Relaxed surfaces of ZrMnFe (Cmcm)

Miller indices refer to the conventional cell with roughly a = 5.1 Å, b = 8.8 Å, c = 8.3 Å. A slab's termination, or an adsorbate's site, needn't be the most stable one. Unless it was free, the lattice is the bulk crystal's, which may come from another functional.

A (001) slab with MnZr2 beyond the crystal's formula (6 Fe, 7 Mn and 8 Zr atoms, net moment 25 μB), relaxed in r2SCAN:
21
Lattice="5.0965 0 0 -2.6379 4.3607 0 0 0 28.7555" pbc="T T F"
Zr -0.038 2.895 7.691
Mn -2.627 4.355 7.99
Zr 2.542 1.44 8.701
Fe -0.016 1.444 10.144
Fe 1.215 3.627 10.144
Mn -1.335 3.626 10.158
Zr 2.504 1.462 11.767
Mn 5.08 0.009 12.263
Zr -0.069 2.912 12.8
Fe 1.232 0.736 14.378
Mn 3.781 0.742 14.378
Fe 2.466 2.925 14.378
Zr -0.069 2.912 15.956
Mn 5.08 0.009 16.492
Zr 2.504 1.462 16.989
Fe -0.016 1.444 18.611
Mn -1.335 3.626 18.597
Fe 1.215 3.627 18.611
Zr 2.542 1.44 20.055
Mn -2.627 4.355 20.765
Zr -0.038 2.895 21.065

A (001) slab with Fe2Zr4 beyond the crystal's formula (14 Fe, 12 Mn and 16 Zr atoms, net moment 50 μB), relaxed in r2SCAN:
42
Lattice="5.0965 0 0 0.1792 8.7215 0 0 0 28.7555" pbc="T T F"
Zr 2.589 1.499 7.69
Zr 0.154 5.798 7.694
Mn 0.011 0.006 7.946
Fe 2.615 4.35 8.133
Zr 0.062 2.921 8.727
Zr 2.725 7.267 8.686
Mn 1.3 0.734 10.132
Fe 3.851 0.736 10.113
Fe 0.167 7.278 10.109
Fe 2.619 2.915 10.161
Fe 1.397 5.092 10.154
Mn 3.948 5.099 10.166
Zr 5.146 2.901 11.774
Zr 2.688 7.263 11.758
Mn 2.631 4.358 12.277
Mn 5.259 8.711 12.253
Zr 2.572 1.449 12.796
Zr 5.213 5.814 12.799
Fe 5.107 1.436 14.378
Mn 1.326 3.622 14.378
Fe 3.876 3.628 14.378
Fe 2.65 5.8 14.378
Fe 1.412 7.986 14.378
Mn 3.964 7.982 14.378
Zr 2.572 1.449 15.959
Zr 5.213 5.814 15.956
Mn 2.631 4.358 16.478
Mn 5.259 8.711 16.502
Zr 5.146 2.901 16.982
Zr 2.688 7.263 16.997
Mn 1.3 0.734 18.624
Fe 3.851 0.736 18.643
Fe 2.619 2.915 18.594
Fe 1.397 5.092 18.602
Mn 3.948 5.099 18.59
Fe 0.167 7.278 18.646
Zr 0.062 2.921 20.028
Zr 2.725 7.267 20.07
Fe 2.615 4.35 20.623
Mn 0.011 0.006 20.81
Zr 2.589 1.499 21.066
Zr 0.154 5.798 21.061

A (001) slab with Zr6 beyond the crystal's formula (12 Fe, 12 Mn and 18 Zr atoms, net moment 43.6 μB), relaxed in r2SCAN:
42
Lattice="5.0965 0 0 0.1792 8.7215 0 0 0 28.7555" pbc="T T F"
Zr 2.59 1.342 7.664
Zr 2.656 4.355 7.74
Zr 0.144 5.949 7.719
Mn 0.01 0.023 8.019
Zr 0.076 2.88 8.692
Zr 2.723 7.305 8.739
Fe 2.617 2.915 10.127
Fe 1.394 5.088 10.137
Mn 3.942 5.089 10.142
Mn 1.303 0.74 10.176
Fe 3.852 0.74 10.157
Fe 0.166 7.28 10.169
Zr 5.144 2.905 11.747
Zr 2.685 7.256 11.78
Mn 2.623 4.354 12.258
Mn 5.262 8.713 12.275
Zr 2.571 1.457 12.8
Zr 5.207 5.804 12.801
Fe 5.104 1.443 14.378
Mn 1.321 3.624 14.378
Fe 3.871 3.628 14.378
Fe 2.643 5.792 14.378
Fe 1.411 7.982 14.378
Mn 3.959 7.976 14.378
Zr 2.571 1.457 15.956
Zr 5.207 5.804 15.955
Mn 2.623 4.354 16.497
Mn 5.262 8.713 16.48
Zr 5.144 2.905 17.009
Zr 2.685 7.256 16.975
Mn 1.303 0.74 18.579
Fe 3.852 0.74 18.598
Fe 2.617 2.915 18.628
Fe 1.394 5.088 18.618
Mn 3.942 5.089 18.613
Fe 0.166 7.28 18.586
Zr 2.723 7.305 20.016
Zr 0.076 2.88 20.063
Mn 0.01 0.023 20.737
Zr 2.656 4.355 21.015
Zr 0.144 5.949 21.036
Zr 2.59 1.342 21.091

A (001) slab with Mn4Zr2 beyond the crystal's formula (12 Fe, 16 Mn and 14 Zr atoms, net moment 45.1 μB), relaxed in r2SCAN:
42
Lattice="5.0965 0 0 0.1792 8.7215 0 0 0 28.7555" pbc="T T F"
Zr 0.129 5.81 7.714
Mn 5.065 0.013 7.969
Mn 2.585 1.465 8.004
Mn 2.646 4.329 8.003
Zr 0.075 2.917 8.719
Zr 2.717 7.275 8.703
Fe 0.162 7.278 10.146
Mn 1.297 0.738 10.16
Fe 3.871 0.734 10.177
Fe 2.622 2.936 10.19
Fe 1.392 5.086 10.155
Mn 3.944 5.089 10.165
Zr 5.149 2.906 11.773
Zr 2.69 7.264 11.761
Mn 2.629 4.364 12.278
Mn 5.274 8.715 12.272
Zr 2.577 1.452 12.803
Zr 5.212 5.814 12.802
Fe 5.111 1.441 14.378
Mn 1.326 3.624 14.378
Fe 3.878 3.628 14.378
Fe 2.653 5.803 14.378
Fe 1.42 7.989 14.378
Mn 3.967 7.983 14.378
Zr 2.577 1.452 15.952
Zr 5.212 5.814 15.953
Mn 2.629 4.364 16.477
Mn 5.274 8.715 16.484
Zr 5.149 2.906 16.983
Zr 2.69 7.264 16.995
Mn 1.297 0.738 18.596
Fe 3.871 0.734 18.579
Fe 2.622 2.936 18.566
Fe 1.392 5.086 18.601
Mn 3.944 5.089 18.59
Fe 0.162 7.278 18.61
Zr 0.075 2.917 20.036
Zr 2.717 7.275 20.052
Mn 5.065 0.013 20.787
Mn 2.585 1.465 20.751
Mn 2.646 4.329 20.753
Zr 0.129 5.81 21.042

A (001) slab (14 Fe, 14 Mn and 14 Zr atoms, net moment 48.5 μB), relaxed in r2SCAN:
42
Lattice="5.0965 0 0 0.1792 8.7215 0 0 0 28.7555" pbc="T T F"
Zr 0.132 5.806 7.745
Mn 5.067 0.015 7.947
Mn 2.645 4.301 7.997
Fe 2.571 1.441 8.204
Zr 0.07 2.869 8.711
Zr 2.715 7.301 8.686
Fe 0.165 7.283 10.144
Mn 1.293 0.731 10.168
Fe 3.883 0.729 10.185
Fe 2.616 2.943 10.206
Fe 1.392 5.088 10.152
Mn 3.942 5.09 10.16
Zr 5.148 2.912 11.768
Zr 2.693 7.272 11.753
Mn 0.004 0.005 12.281
Mn 2.629 4.374 12.283
Zr 2.577 1.457 12.799
Zr 5.213 5.825 12.798
Fe 5.111 1.452 14.378
Mn 1.325 3.63 14.378
Fe 3.879 3.635 14.378
Fe 2.653 5.812 14.378
Fe 1.423 7.997 14.378
Mn 3.966 7.991 14.378
Zr 2.577 1.457 15.957
Zr 5.213 5.825 15.958
Mn 0.004 0.005 16.475
Mn 2.629 4.374 16.472
Zr 5.148 2.912 16.987
Zr 2.693 7.272 17.002
Fe 2.616 2.943 18.549
Mn 1.293 0.731 18.587
Fe 3.883 0.729 18.57
Fe 1.392 5.088 18.603
Mn 3.942 5.09 18.596
Fe 0.165 7.283 18.612
Zr 0.07 2.869 20.045
Zr 2.715 7.301 20.069
Fe 2.571 1.441 20.551
Mn 5.067 0.015 20.809
Mn 2.645 4.301 20.758
Zr 0.132 5.806 21.011

A (001) slab with Mn3 beyond the crystal's formula (6 Fe, 9 Mn and 6 Zr atoms, net moment 19.2 μB), relaxed in r2SCAN:
21
Lattice="5.0965 0 0 -2.6379 4.3607 0 0 0 28.7555" pbc="T T F"
Mn 5.054 0.024 7.991
Mn -0.068 2.912 8
Zr 2.519 1.453 8.727
Fe -0.014 1.424 10.187
Mn -1.341 3.629 10.161
Fe 1.233 3.636 10.187
Zr 2.524 1.45 11.772
Mn -2.63 4.356 12.288
Zr -0.05 2.902 12.808
Fe 1.256 0.729 14.378
Mn 3.795 0.734 14.378
Fe 2.485 2.909 14.378
Zr -0.05 2.902 15.948
Mn -2.63 4.356 16.468
Zr 2.524 1.45 16.983
Fe -0.014 1.424 18.569
Mn -1.341 3.629 18.595
Fe 1.233 3.636 18.569
Zr 2.519 1.453 20.028
Mn 5.054 0.024 20.764
Mn -0.068 2.912 20.756
